Relaxed structures: P63cm YInO3(10-10) on I4/mcm KN3(001)

1 cell of YInO3(10-10) on 2 of KN3(001), with [1-210] along [010]; the film is strained by −1.2% and −3.5% in the plane and +2.5% along its normal. The learned potential PET-MAD placed the film on the substrate, for up to three pairs of terminations. DFT then relaxed up to 6 Å on each side of the interface, with the rest of the substrate held and the rest of the film rigid, and the same atoms of each slab alone.

The interface (24 In, 24 K, 72 N, 72 O and 24 Y atoms), relaxed in r2SCAN+rVV10:
216
Lattice="6.0584 0 0 0 12.1168 0 0 0 56" pbc="T T F"
N 0.84 2.202 6.778
N 0.008 3.033 6.77
N 5.23 3.86 6.764
N 0.84 8.26 6.778
N 0.008 9.091 6.77
N 5.23 9.919 6.764
K 6.056 0.003 8.191
K 3.036 3.035 8.194
K 6.056 6.061 8.191
K 3.036 9.093 8.194
N 5.229 2.196 9.905
N 6.057 3.029 9.902
N 0.827 3.861 9.901
N 5.229 8.254 9.905
N 6.057 9.087 9.902
N 0.827 9.92 9.901
N 3.033 0.002 9.995
N 2.201 0.833 9.991
N 3.862 5.228 9.984
N 3.033 6.061 9.995
N 2.201 6.891 9.991
N 3.862 11.286 9.984
K 0 0.005 11.707
K 3.028 3.033 11.708
K 0 6.063 11.707
K 3.028 9.091 11.708
N 3.029 0 13.45
N 3.865 0.836 13.45
N 0.836 2.193 13.45
N 0 3.029 13.45
N 5.223 3.865 13.45
N 2.193 5.223 13.45
N 3.029 6.058 13.45
N 3.865 6.894 13.45
N 0.836 8.252 13.45
N 0 9.088 13.45
N 5.223 9.923 13.45
N 2.193 11.281 13.45
K 0 0 15.177
K 3.029 3.029 15.177
K 0 6.058 15.177
K 3.029 9.088 15.177
N 3.029 0 16.904
N 2.193 0.836 16.904
N 5.223 2.193 16.904
N 0 3.029 16.904
N 0.836 3.865 16.904
N 3.865 5.223 16.904
N 3.029 6.058 16.904
N 2.193 6.894 16.904
N 5.223 8.252 16.904
N 0 9.088 16.904
N 0.836 9.923 16.904
N 3.865 11.281 16.904
K 0 0 18.631
K 3.029 3.029 18.631
K 0 6.058 18.631
K 3.029 9.088 18.631
N 3.029 0 20.358
N 3.865 0.836 20.358
N 0.836 2.193 20.358
N 0 3.029 20.358
N 5.223 3.865 20.358
N 2.193 5.223 20.358
N 3.029 6.058 20.358
N 3.865 6.894 20.358
N 0.836 8.252 20.358
N 0 9.088 20.358
N 5.223 9.923 20.358
N 2.193 11.281 20.358
K 0.011 0.002 22.078
K 3.028 3.023 22.081
K 0.017 6.048 22.137
K 3.01 9.131 22.132
N 5.276 8.321 23.537
N 3.802 5.247 23.603
N 3.014 6.114 23.691
N 0.028 9.136 23.735
N 2.258 0.919 23.836
N 5.279 2.245 23.825
N 2.219 6.975 23.801
N 3.088 0.086 23.879
N 0.852 9.962 23.941
N 3.915 11.369 23.936
N 0.018 3.068 24.078
N 0.818 3.896 24.335
K 0.177 12.084 25.507
K 3.234 3.455 25.711
K 2.706 9.462 25.997
K 0.9 6.015 26.106
N 3.781 6.525 26.437
N 4.561 7.402 26.479
N 5.348 8.272 26.564
N 2.868 0.06 26.882
N 3.763 0.821 26.972
N 4.661 1.561 27.021
O 3.544 3.82 28.483
O 1.772 9.776 28.522
O 5.974 5.336 28.561
O 5.544 11.371 28.649
In 3.887 5.801 28.798
In 1.54 11.847 28.767
Y 5.641 2.998 28.887
Y 5.728 9.1 28.927
O 1.394 1.763 28.952
O 3.942 7.779 29.133
O 4.554 1.839 30.388
O 0.748 7.883 30.42
Y 2.611 2.974 30.53
In 0.682 5.817 30.482
In 4.668 11.885 30.489
O 2.737 5.426 30.577
Y 2.689 9.025 30.563
O 2.597 11.523 30.569
O 0.483 3.741 30.773
O 4.806 9.815 30.816
O 5.595 0.145 32.384
O 1.835 1.804 32.416
O 3.796 3.71 32.421
In 3.686 5.793 32.421
O 5.779 6.176 32.377
O 3.471 7.85 32.45
O 1.504 9.781 32.425
In 1.628 11.86 32.417
Y 5.662 2.511 32.453
Y 5.699 8.556 32.456
O 0.521 3.725 34.111
O 4.786 9.784 34.111
Y 2.664 2.971 34.272
O 2.715 5.462 34.275
In 0.634 5.796 34.271
Y 2.645 9.028 34.272
O 2.593 11.52 34.273
In 4.674 11.854 34.272
O 4.604 1.789 34.441
O 0.705 7.847 34.44
O 1.575 1.789 35.962
O 3.734 7.847 35.962
Y 5.693 2.97 36.129
O 5.745 5.461 36.128
In 3.664 5.797 36.129
Y 5.674 9.028 36.13
O 5.623 11.52 36.127
In 1.645 11.855 36.129
O 3.551 3.725 36.291
O 1.757 9.783 36.289
O 2.592 0.107 37.988
O 4.876 1.786 37.988
Y 2.652 2.502 37.986
O 0.783 3.72 37.987
In 0.633 5.789 37.987
O 2.714 6.164 37.986
O 0.433 7.845 37.987
Y 2.655 8.56 37.986
O 4.525 9.779 37.986
In 4.675 11.849 37.986
O 3.551 3.725 39.683
O 1.757 9.784 39.684
Y 5.693 2.971 39.845
O 5.744 5.462 39.847
In 3.663 5.796 39.844
Y 5.674 9.028 39.844
O 5.622 11.52 39.845
In 1.644 11.854 39.844
O 1.574 1.789 40.014
O 3.734 7.847 40.012
O 4.604 1.789 41.534
O 0.705 7.847 41.534
Y 2.664 2.97 41.702
O 2.716 5.461 41.7
In 0.635 5.797 41.701
Y 2.644 9.028 41.702
O 2.594 11.52 41.699
In 4.675 11.855 41.701
O 0.522 3.725 41.863
O 4.786 9.783 41.862
O 5.622 0.107 43.56
O 1.846 1.786 43.56
Y 5.681 2.502 43.559
O 3.812 3.72 43.559
In 3.662 5.789 43.559
O 5.743 6.164 43.558
O 3.462 7.845 43.559
Y 5.685 8.56 43.559
O 1.496 9.779 43.559
In 1.645 11.849 43.558
O 0.529 3.711 45.243
O 4.78 9.77 45.242
Y 2.665 2.971 45.381
O 2.754 5.457 45.447
In 0.659 5.785 45.406
Y 2.644 9.028 45.38
O 2.555 11.515 45.445
In 4.648 11.844 45.407
O 4.609 1.785 45.587
O 0.7 7.844 45.584
O 1.551 1.802 47.07
O 3.759 7.861 47.07
Y 5.677 2.953 47.32
O 5.789 5.381 47.259
In 3.735 5.776 47.316
Y 5.691 9.01 47.319
O 5.579 11.439 47.258
In 1.574 11.834 47.314
O 3.541 3.686 47.421
O 1.768 9.744 47.419
Y 2.606 2.403 48.918
Y 2.705 8.464 48.919
O 4.76 1.68 49.002
In 0.876 5.745 49.043
O 0.549 7.739 49.005
In 4.435 11.802 49.044
O 2.386 0.162 49.173
O 0.899 3.745 49.222
O 2.927 6.223 49.175
O 4.416 9.801 49.222

The strained slab of P63cm YInO3(10-10) alone (24 In, 72 O and 24 Y atoms), relaxed in r2SCAN+rVV10:
120
Lattice="6.0584 0 0 0 12.1168 0 0 0 34.56" pbc="T T F"
O 3.612 3.803 6.967
O 5.93 5.359 7.046
O 1.704 9.861 6.967
O 5.444 11.417 7.047
In 3.876 5.811 7.16
In 1.44 11.87 7.16
O 1.422 1.754 7.261
Y 5.7 3.076 7.288
O 3.894 7.812 7.26
Y 5.674 9.135 7.287
O 4.614 1.861 8.779
O 0.702 7.919 8.778
Y 2.666 2.976 8.909
In 0.696 5.842 8.887
Y 2.65 9.034 8.908
In 4.619 11.9 8.887
O 2.754 5.497 8.959
O 2.562 11.555 8.959
O 0.549 3.736 9.164
O 4.766 9.794 9.163
O 5.587 0.134 10.766
O 1.846 1.803 10.813
Y 5.682 2.511 10.832
O 3.811 3.721 10.794
In 3.694 5.803 10.81
O 5.786 6.192 10.765
O 3.469 7.861 10.812
Y 5.692 8.57 10.832
O 1.505 9.779 10.793
In 1.621 11.862 10.809
O 0.525 3.73 12.494
O 4.79 9.789 12.494
Y 2.668 2.976 12.655
O 2.719 5.467 12.658
In 0.637 5.801 12.654
Y 2.648 9.033 12.654
O 2.596 11.525 12.655
In 4.677 11.859 12.655
O 4.607 1.794 12.824
O 0.708 7.852 12.822
O 1.578 1.794 14.344
O 3.737 7.853 14.344
Y 5.696 2.975 14.512
O 5.749 5.466 14.511
In 3.667 5.802 14.512
Y 5.677 9.034 14.512
O 5.626 11.525 14.509
In 1.649 11.86 14.512
O 3.554 3.731 14.673
O 1.761 9.788 14.672
O 2.596 0.112 16.37
O 4.879 1.791 16.37
Y 2.655 2.507 16.369
O 0.786 3.725 16.37
In 0.636 5.795 16.369
O 2.717 6.169 16.368
O 0.437 7.85 16.369
Y 2.659 8.565 16.369
O 4.529 9.784 16.369
In 4.678 11.854 16.368
O 3.554 3.73 18.066
O 1.761 9.789 18.066
Y 5.697 2.976 18.227
O 5.748 5.467 18.23
In 3.666 5.801 18.226
Y 5.678 9.033 18.226
O 5.625 11.525 18.227
In 1.648 11.859 18.227
O 1.578 1.794 18.396
O 3.737 7.852 18.394
O 4.608 1.794 19.916
O 0.708 7.853 19.916
Y 2.667 2.975 20.084
O 2.72 5.466 20.083
In 0.638 5.802 20.084
Y 2.648 9.034 20.084
O 2.597 11.525 20.081
In 4.678 11.86 20.084
O 0.525 3.731 20.245
O 4.79 9.788 20.244
O 5.625 0.112 21.942
O 1.85 1.791 21.942
Y 5.684 2.507 21.941
O 3.815 3.725 21.942
In 3.665 5.795 21.942
O 5.747 6.169 21.94
O 3.466 7.85 21.942
Y 5.688 8.565 21.941
O 1.499 9.784 21.941
In 1.649 11.854 21.941
O 0.532 3.716 23.625
O 4.784 9.775 23.624
Y 2.669 2.976 23.764
O 2.757 5.463 23.829
In 0.662 5.79 23.789
Y 2.647 9.033 23.763
O 2.558 11.52 23.828
In 4.652 11.849 23.789
O 4.612 1.791 23.97
O 0.704 7.849 23.967
O 1.555 1.807 25.452
O 3.763 7.866 25.452
O 5.792 5.386 25.642
O 5.583 11.444 25.64
Y 5.68 2.958 25.702
In 3.738 5.782 25.698
Y 5.694 9.015 25.702
In 1.577 11.839 25.697
O 3.545 3.691 25.804
O 1.772 9.749 25.802
Y 2.61 2.408 27.301
Y 2.708 8.469 27.302
O 4.763 1.685 27.385
In 0.88 5.75 27.426
O 0.553 7.745 27.387
In 4.439 11.807 27.426
O 2.39 0.167 27.556
O 0.903 3.75 27.605
O 2.93 6.229 27.558
O 4.419 9.806 27.605

The interface (24 In, 24 K, 72 N, 72 O and 24 Y atoms), relaxed in r2SCAN+rVV10:
216
Lattice="6.0584 0 0 0 12.1168 0 0 0 56" pbc="T T F"
N 0.84 2.202 6.713
N 0.008 3.033 6.704
N 5.23 3.86 6.699
N 0.84 8.26 6.713
N 0.008 9.091 6.704
N 5.23 9.919 6.699
K 6.056 0.003 8.125
K 3.036 3.035 8.128
K 6.056 6.061 8.125
K 3.036 9.093 8.128
N 5.229 2.196 9.84
N 6.057 3.029 9.836
N 0.827 3.861 9.836
N 5.229 8.254 9.84
N 6.057 9.087 9.836
N 0.827 9.92 9.836
N 3.033 0.002 9.93
N 2.201 0.833 9.925
N 3.862 5.228 9.919
N 3.033 6.061 9.93
N 2.201 6.891 9.925
N 3.862 11.286 9.919
K 0 0.005 11.641
K 3.028 3.033 11.643
K 0 6.063 11.641
K 3.028 9.091 11.643
N 3.029 0 13.385
N 3.865 0.836 13.385
N 0.836 2.193 13.385
N 0 3.029 13.385
N 5.223 3.865 13.385
N 2.193 5.223 13.385
N 3.029 6.058 13.385
N 3.865 6.894 13.385
N 0.836 8.252 13.385
N 0 9.088 13.385
N 5.223 9.923 13.385
N 2.193 11.281 13.385
K 0 0 15.112
K 3.029 3.029 15.112
K 0 6.058 15.112
K 3.029 9.088 15.112
N 3.029 0 16.839
N 2.193 0.836 16.839
N 5.223 2.193 16.839
N 0 3.029 16.839
N 0.836 3.865 16.839
N 3.865 5.223 16.839
N 3.029 6.058 16.839
N 2.193 6.894 16.839
N 5.223 8.252 16.839
N 0 9.088 16.839
N 0.836 9.923 16.839
N 3.865 11.281 16.839
K 0 0 18.565
K 3.029 3.029 18.565
K 0 6.058 18.565
K 3.029 9.088 18.565
N 3.029 0 20.292
N 3.865 0.836 20.292
N 0.836 2.193 20.292
N 0 3.029 20.292
N 5.223 3.865 20.292
N 2.193 5.223 20.292
N 3.029 6.058 20.292
N 3.865 6.894 20.292
N 0.836 8.252 20.292
N 0 9.088 20.292
N 5.223 9.923 20.292
N 2.193 11.281 20.292
K 3.023 3.054 21.98
K 6.038 6.064 21.99
K 6.045 0.006 22.07
K 3.061 9.038 22.077
N 2.335 0.759 23.408
N 0.795 9.851 23.428
N 0.734 3.785 23.641
N 6.045 9.039 23.64
N 3.107 12.018 23.617
N 3.79 5.113 23.776
N 2.962 5.952 23.793
N 2.138 6.789 23.824
N 3.888 11.165 23.845
N 5.221 8.217 23.861
N 6.035 2.996 24.061
N 5.279 2.199 24.493
K 5.88 6.079 25.375
K 2.675 2.482 25.565
K 3.545 8.929 26.023
K 5.132 0.099 26.165
N 1.535 10.91 26.376
N 2.239 11.851 26.356
N 0.82 9.981 26.451
N 1.69 4.633 26.691
N 2.515 5.448 26.761
N 3.339 6.289 26.814
O 2.177 2.332 28.48
O 4.623 8.47 28.578
O 0.076 12.024 28.632
O 0.55 6.1 28.742
In 2.154 0.345 28.8
In 4.546 6.417 28.784
Y 0.523 3.757 28.887
O 4.434 4.34 28.879
Y 0.334 9.688 28.954
O 2.46 10.463 29.002
In 5.393 0.384 30.536
Y 3.496 3.16 30.529
O 3.331 0.809 30.569
O 5.71 2.449 30.561
O 1.637 4.359 30.634
In 1.434 6.46 30.578
O 3.507 6.836 30.597
O 1.21 8.524 30.643
Y 3.422 9.221 30.582
O 5.275 10.412 30.687
O 4.36 4.355 32.272
O 2.54 10.435 32.309
O 0.325 0.073 32.416
In 2.418 0.398 32.445
O 0.496 6.089 32.44
In 4.468 6.438 32.446
Y 0.444 3.587 32.472
Y 0.4 9.675 32.496
O 2.382 2.448 32.637
O 4.521 8.491 32.642
O 5.399 2.435 34.137
O 1.5 8.493 34.137
O 3.389 0.048 34.302
In 5.47 0.384 34.305
Y 3.459 3.616 34.305
O 3.511 6.106 34.304
In 1.43 6.443 34.305
Y 3.439 9.674 34.305
O 1.317 4.371 34.466
O 5.581 10.429 34.465
In 2.44 0.378 36.161
O 0.358 0.753 36.163
O 2.642 2.432 36.163
Y 0.418 3.147 36.162
O 4.607 4.365 36.163
In 4.457 6.435 36.162
O 0.48 6.81 36.161
O 4.258 8.49 36.162
Y 0.421 9.205 36.162
O 2.291 10.425 36.162
O 1.317 4.371 37.859
O 5.582 10.429 37.859
O 3.388 0.048 38.02
In 5.469 0.383 38.02
Y 3.459 3.616 38.02
O 3.51 6.107 38.023
In 1.429 6.442 38.019
Y 3.44 9.674 38.019
O 5.399 2.434 38.189
O 1.5 8.493 38.187
O 2.37 2.435 39.709
O 4.529 8.493 39.709
O 0.359 0.048 39.874
In 2.441 0.384 39.877
Y 0.429 3.616 39.877
O 0.482 6.106 39.876
In 4.459 6.443 39.877
Y 0.41 9.674 39.877
O 4.346 4.371 40.038
O 2.552 10.429 40.037
In 5.47 0.378 41.734
O 3.388 0.753 41.735
O 5.671 2.432 41.735
Y 3.447 3.147 41.734
O 1.578 4.365 41.735
In 1.428 6.435 41.735
O 3.509 6.81 41.733
O 1.228 8.49 41.735
Y 3.451 9.205 41.734
O 5.32 10.425 41.734
O 4.346 4.371 43.431
O 2.552 10.429 43.431
O 0.359 0.048 43.593
In 2.44 0.383 43.592
Y 0.43 3.616 43.592
O 0.481 6.107 43.595
In 4.458 6.442 43.591
Y 0.411 9.674 43.592
O 2.37 2.434 43.761
O 4.529 8.493 43.76
O 5.41 2.442 45.266
O 1.491 8.501 45.267
In 5.451 0.389 45.44
Y 3.468 3.608 45.409
In 1.448 6.447 45.441
Y 3.432 9.665 45.409
O 3.36 0.062 45.473
O 3.541 6.122 45.474
O 1.331 4.367 45.613
O 5.569 10.426 45.612
O 4.645 4.343 47.232
O 2.257 10.401 47.233
In 2.393 0.388 47.35
O 0.335 0.778 47.293
O 2.646 2.465 47.321
Y 0.441 3.153 47.348
In 4.506 6.447 47.35
O 0.506 6.838 47.292
O 4.255 8.524 47.322
Y 0.4 9.211 47.347
Y 3.533 3.694 48.966
O 1.378 4.406 49.021
Y 3.37 9.752 48.966
O 5.524 10.465 49.021
In 5.246 0.353 49.076
In 1.659 6.411 49.074
O 3.716 5.975 49.215
O 3.192 12.035 49.212
O 5.227 2.348 49.291
O 1.675 8.405 49.291

The strained slab of P63cm YInO3(10-10) alone (24 In, 72 O and 24 Y atoms), relaxed in r2SCAN+rVV10:
120
Lattice="6.0584 0 0 0 12.1168 0 0 0 34.56" pbc="T T F"
O 2.201 2.347 6.949
O 4.716 8.405 6.949
O 0.678 5.967 7.021
O 0.182 12.026 7.021
In 2.231 0.349 7.149
In 4.687 6.407 7.15
O 4.415 4.399 7.226
O 2.502 10.457 7.226
Y 0.508 3.686 7.265
Y 0.351 9.745 7.265
In 5.429 0.383 8.877
O 3.369 0.777 8.933
O 5.684 2.462 8.914
Y 3.477 3.153 8.884
In 1.488 6.441 8.876
O 3.548 6.835 8.934
O 1.234 8.52 8.914
Y 3.44 9.21 8.884
O 1.623 4.339 9.003
O 5.294 10.397 9.003
O 4.367 4.36 10.622
O 2.549 10.418 10.622
O 0.337 0.056 10.753
In 2.429 0.383 10.786
Y 0.446 3.595 10.82
O 0.521 6.115 10.753
In 4.488 6.441 10.787
Y 0.412 9.654 10.819
O 2.387 2.437 10.968
O 4.53 8.496 10.968
O 5.408 2.429 12.47
O 1.508 8.487 12.47
O 3.397 0.042 12.635
In 5.478 0.378 12.638
Y 3.467 3.61 12.638
O 3.52 6.101 12.637
In 1.438 6.437 12.638
Y 3.448 9.668 12.638
O 1.325 4.365 12.799
O 5.59 10.423 12.798
In 2.449 0.372 14.494
O 0.367 0.747 14.496
O 2.65 2.426 14.496
Y 0.426 3.141 14.495
O 4.615 4.359 14.496
In 4.466 6.429 14.495
O 0.488 6.804 14.494
O 4.266 8.484 14.495
Y 0.43 9.199 14.495
O 2.3 10.418 14.495
O 1.325 4.365 16.192
O 5.59 10.423 16.192
O 3.396 0.042 16.353
In 5.477 0.377 16.353
Y 3.468 3.61 16.353
O 3.519 6.101 16.356
In 1.438 6.436 16.352
Y 3.449 9.668 16.352
O 5.407 2.429 16.522
O 1.508 8.487 16.52
O 2.379 2.429 18.042
O 4.538 8.487 18.042
O 0.368 0.042 18.207
In 2.449 0.378 18.21
Y 0.438 3.61 18.21
O 0.491 6.101 18.209
In 4.468 6.437 18.21
Y 0.419 9.668 18.21
O 4.355 4.365 18.371
O 2.561 10.423 18.37
In 5.478 0.372 20.067
O 3.396 0.747 20.069
O 5.679 2.426 20.068
Y 3.456 3.141 20.067
O 1.586 4.359 20.068
In 1.436 6.429 20.068
O 3.518 6.804 20.066
O 1.237 8.484 20.068
Y 3.459 9.199 20.067
O 5.329 10.418 20.067
O 4.354 4.365 21.764
O 2.561 10.423 21.764
O 0.367 0.042 21.926
In 2.448 0.377 21.925
Y 0.439 3.61 21.925
O 0.49 6.101 21.928
In 4.467 6.436 21.924
Y 0.419 9.668 21.925
O 2.378 2.429 22.094
O 4.538 8.487 22.093
O 5.419 2.436 23.6
O 1.499 8.495 23.6
Y 3.476 3.602 23.742
Y 3.44 9.659 23.742
O 3.368 0.057 23.806
In 5.46 0.383 23.773
O 3.55 6.116 23.807
In 1.457 6.441 23.774
O 1.34 4.361 23.946
O 5.578 10.42 23.945
O 0.344 0.772 25.626
O 4.653 4.337 25.566
O 0.514 6.832 25.625
O 2.265 10.395 25.566
In 2.402 0.382 25.683
O 2.655 2.459 25.654
Y 0.45 3.147 25.681
In 4.515 6.441 25.683
O 4.263 8.518 25.655
Y 0.409 9.206 25.68
Y 3.542 3.688 27.299
Y 3.379 9.746 27.299
In 5.255 0.347 27.409
O 1.387 4.4 27.354
In 1.667 6.405 27.407
O 5.533 10.459 27.354
O 3.724 5.969 27.548
O 3.2 12.029 27.545
O 5.236 2.342 27.624
O 1.684 8.399 27.624

The interface (24 In, 24 K, 72 N, 72 O and 24 Y atoms), relaxed in r2SCAN+rVV10:
216
Lattice="6.0584 0 0 0 12.1168 0 0 0 56" pbc="T T F"
N 0.84 2.202 6.726
N 0.008 3.033 6.718
N 5.23 3.86 6.712
N 0.84 8.26 6.726
N 0.008 9.091 6.718
N 5.23 9.919 6.712
K 6.056 0.003 8.139
K 3.036 3.035 8.142
K 6.056 6.061 8.139
K 3.036 9.093 8.142
N 6.057 3.029 9.85
N 0.827 3.861 9.849
N 6.057 9.087 9.85
N 0.827 9.92 9.849
N 3.033 0.002 9.943
N 2.201 0.833 9.939
N 5.229 2.196 9.853
N 3.862 5.228 9.932
N 3.033 6.061 9.943
N 2.201 6.891 9.939
N 5.229 8.254 9.853
N 3.862 11.286 9.932
K 0 0.005 11.655
K 3.028 3.033 11.656
K 0 6.063 11.655
K 3.028 9.091 11.656
N 3.029 0 13.398
N 3.865 0.836 13.398
N 0.836 2.193 13.398
N 0 3.029 13.398
N 5.223 3.865 13.398
N 2.193 5.223 13.398
N 3.029 6.058 13.398
N 3.865 6.894 13.398
N 0.836 8.252 13.398
N 0 9.088 13.398
N 5.223 9.923 13.398
N 2.193 11.281 13.398
K 0 0 15.125
K 3.029 3.029 15.125
K 0 6.058 15.125
K 3.029 9.088 15.125
N 3.029 0 16.852
N 2.193 0.836 16.852
N 5.223 2.193 16.852
N 0 3.029 16.852
N 0.836 3.865 16.852
N 3.865 5.223 16.852
N 3.029 6.058 16.852
N 2.193 6.894 16.852
N 5.223 8.252 16.852
N 0 9.088 16.852
N 0.836 9.923 16.852
N 3.865 11.281 16.852
K 0 0 18.579
K 3.029 3.029 18.579
K 0 6.058 18.579
K 3.029 9.088 18.579
N 3.029 0 20.306
N 3.865 0.836 20.306
N 0.836 2.193 20.306
N 0 3.029 20.306
N 5.223 3.865 20.306
N 2.193 5.223 20.306
N 3.029 6.058 20.306
N 3.865 6.894 20.306
N 0.836 8.252 20.306
N 0 9.088 20.306
N 5.223 9.923 20.306
N 2.193 11.281 20.306
K 0.025 -0.001 22.005
K 3.045 3 21.987
K 0.012 6.06 22.08
K 3.005 9.145 22.092
N 3.716 5.303 23.396
N 5.281 8.339 23.432
N 5.346 2.298 23.648
N 2.95 6.165 23.615
N 0.03 9.149 23.653
N 3.109 0.111 23.799
N 2.276 0.944 23.771
N 3.938 11.395 23.839
N 2.176 7.022 23.851
N 0.855 9.968 23.883
N 0.028 3.074 24.12
N 0.764 3.859 24.606
K 0.198 -0.001 25.392
K 3.417 3.64 25.587
K 2.55 9.283 26.057
K 0.991 6.011 26.196
N 3.92 6.383 26.326
N 4.607 7.336 26.356
N 5.306 8.276 26.443
N 4.402 1.491 26.685
N 3.587 0.666 26.757
N 2.777 11.928 26.816
O 3.943 3.803 28.514
O 6.037 6.281 28.644
O 1.458 9.787 28.615
O 5.561 0.095 28.743
In 3.965 5.798 28.789
In 1.559 11.846 28.773
O 1.718 1.8 28.852
Y 5.624 2.39 28.897
O 3.599 7.79 28.949
Y 5.744 8.561 28.955
O 0.477 3.747 30.411
Y 2.629 3 30.508
In 0.741 5.824 30.539
O 4.817 9.787 30.491
O 2.798 5.394 30.56
Y 2.677 9.047 30.563
O 2.595 11.489 30.586
In 4.661 11.869 30.57
O 4.562 1.84 30.756
O 0.749 7.892 30.818
O 1.586 1.845 32.252
O 3.74 7.884 32.291
O 5.798 5.499 32.405
In 3.7 5.826 32.436
O 5.62 11.573 32.432
In 1.649 11.901 32.434
Y 5.696 3.017 32.46
Y 5.691 9.061 32.49
O 3.567 3.755 32.615
O 1.765 9.826 32.621
O 2.602 0.157 34.297
O 4.886 1.836 34.297
Y 2.662 2.551 34.296
O 0.792 3.77 34.297
In 0.643 5.839 34.296
O 2.724 6.214 34.295
O 0.443 7.894 34.296
Y 2.666 8.61 34.296
O 4.535 9.829 34.296
In 4.684 11.899 34.295
O 3.561 3.775 35.993
O 1.767 9.834 35.993
Y 5.703 3.021 36.154
O 5.754 5.512 36.157
In 3.673 5.846 36.153
Y 5.684 9.078 36.153
O 5.632 11.569 36.154
In 1.654 11.904 36.154
O 1.584 1.839 36.323
O 3.744 7.897 36.321
O 4.614 1.839 37.843
O 0.715 7.897 37.843
Y 2.674 3.02 38.011
O 2.726 5.511 38.01
In 0.645 5.847 38.011
Y 2.654 9.078 38.011
O 2.603 11.569 38.008
In 4.685 11.905 38.011
O 0.532 3.775 38.172
O 4.796 9.833 38.171
O 5.632 0.157 39.869
O 1.856 1.836 39.869
Y 5.691 2.551 39.868
O 3.822 3.77 39.869
In 3.672 5.839 39.869
O 5.753 6.214 39.867
O 3.472 7.894 39.869
Y 5.695 8.61 39.868
O 1.506 9.829 39.868
In 1.655 11.899 39.868
O 0.531 3.775 41.565
O 4.796 9.834 41.565
Y 2.674 3.021 41.726
O 2.725 5.512 41.729
In 0.644 5.846 41.725
Y 2.655 9.078 41.726
O 2.603 11.569 41.727
In 4.684 11.904 41.726
O 4.614 1.839 41.895
O 0.715 7.897 41.894
O 1.585 1.839 43.416
O 3.744 7.897 43.416
Y 5.703 3.02 43.583
O 5.755 5.511 43.582
In 3.674 5.847 43.583
Y 5.684 9.078 43.584
O 5.633 11.569 43.58
In 1.655 11.905 43.583
O 3.561 3.775 43.744
O 1.767 9.833 43.743
O 4.882 1.843 45.431
Y 2.659 2.55 45.406
O 0.787 3.762 45.446
In 0.671 5.844 45.426
O 0.448 7.901 45.431
Y 2.669 8.608 45.406
O 4.542 9.821 45.444
In 4.658 11.903 45.426
O 2.567 0.171 45.47
O 2.763 6.231 45.469
O 3.584 3.778 47.077
O 1.747 9.836 47.079
Y 5.704 3.026 47.332
O 5.789 5.534 47.276
In 3.733 5.885 47.348
Y 5.685 9.082 47.331
O 5.6 11.591 47.274
In 1.597 11.942 47.348
O 1.593 1.901 47.466
O 3.738 7.96 47.465
O 4.465 1.802 48.997
Y 2.683 3.128 48.952
O 0.867 7.86 49.001
Y 2.651 9.185 48.953
In 0.866 5.86 49.077
In 4.47 11.918 49.076
O 2.927 5.408 49.199
O 2.412 11.466 49.196
O 0.595 3.858 49.282
O 4.739 9.916 49.279

The strained slab of P63cm YInO3(10-10) alone (24 In, 72 O and 24 Y atoms), relaxed in r2SCAN+rVV10:
120
Lattice="6.0584 0 0 0 12.1168 0 0 0 34.56" pbc="T T F"
O 5.441 0.218 7.011
O 3.942 3.793 6.971
O 5.949 6.277 7.011
O 1.39 9.851 6.972
In 3.904 5.797 7.13
In 1.428 11.855 7.13
O 1.746 1.738 7.185
O 3.586 7.796 7.185
Y 5.65 2.46 7.261
Y 5.741 8.519 7.262
O 0.523 3.736 8.764
O 4.808 9.794 8.764
Y 2.661 3.001 8.86
O 2.772 5.431 8.914
In 0.717 5.828 8.863
Y 2.671 9.059 8.86
O 2.56 11.489 8.915
In 4.614 11.886 8.863
O 4.59 1.853 9.116
O 0.741 7.911 9.116
O 1.592 1.842 10.596
O 3.74 7.9 10.596
O 5.793 5.508 10.73
O 5.596 11.567 10.73
Y 5.705 3.018 10.798
In 3.7 5.84 10.767
Y 5.685 9.077 10.799
In 1.631 11.898 10.767
O 3.571 3.764 10.938
O 1.76 9.822 10.939
O 2.604 0.162 12.62
O 4.887 1.841 12.62
Y 2.663 2.557 12.619
O 0.794 3.775 12.62
In 0.644 5.845 12.62
O 2.725 6.22 12.618
O 0.445 7.9 12.62
Y 2.667 8.615 12.619
O 4.536 9.834 12.619
In 4.686 11.904 12.618
O 3.562 3.78 14.316
O 1.768 9.839 14.316
Y 5.705 3.026 14.477
O 5.756 5.517 14.48
In 3.674 5.852 14.476
Y 5.685 9.083 14.477
O 5.633 11.575 14.477
In 1.656 11.909 14.477
O 1.586 1.844 14.646
O 3.745 7.902 14.645
O 4.615 1.844 16.166
O 0.716 7.903 16.166
Y 2.675 3.025 16.334
O 2.728 5.516 16.333
In 0.646 5.852 16.334
Y 2.656 9.084 16.334
O 2.605 11.575 16.331
In 4.686 11.91 16.334
O 0.533 3.781 16.495
O 4.798 9.838 16.494
O 5.633 0.162 18.192
O 1.858 1.841 18.192
Y 5.692 2.557 18.191
O 3.823 3.775 18.192
In 3.673 5.845 18.192
O 5.755 6.22 18.19
O 3.474 7.9 18.192
Y 5.696 8.615 18.191
O 1.507 9.834 18.191
In 1.657 11.904 18.191
O 0.533 3.78 19.888
O 4.798 9.839 19.888
Y 2.675 3.026 20.049
In 0.645 5.852 20.048
Y 2.656 9.083 20.049
O 2.604 11.575 20.05
In 4.685 11.909 20.049
O 2.727 5.517 20.052
O 4.615 1.844 20.218
O 0.716 7.902 20.217
O 1.586 1.844 21.739
O 3.745 7.903 21.739
Y 5.704 3.025 21.906
O 5.757 5.516 21.905
In 3.675 5.852 21.906
Y 5.685 9.084 21.907
O 5.634 11.575 21.904
In 1.657 11.91 21.906
O 3.562 3.781 22.068
O 1.768 9.838 22.067
Y 2.661 2.555 23.729
In 0.673 5.85 23.75
Y 2.67 8.614 23.729
In 4.659 11.909 23.749
O 2.568 0.177 23.793
O 4.883 1.849 23.754
O 0.788 3.768 23.769
O 2.764 6.237 23.793
O 0.449 7.907 23.754
O 4.544 9.826 23.767
O 3.585 3.783 25.4
O 1.748 9.841 25.402
O 5.791 5.539 25.6
O 5.602 11.596 25.597
Y 5.706 3.031 25.655
In 3.734 5.89 25.671
Y 5.686 9.088 25.654
In 1.598 11.948 25.671
O 1.594 1.906 25.789
O 3.739 7.965 25.788
O 4.466 1.807 27.32
Y 2.684 3.134 27.275
O 0.868 7.865 27.324
Y 2.652 9.19 27.276
In 0.867 5.865 27.4
In 4.472 11.924 27.399
O 2.929 5.413 27.522
O 2.413 11.471 27.519
O 0.596 3.863 27.605
O 4.74 9.922 27.603
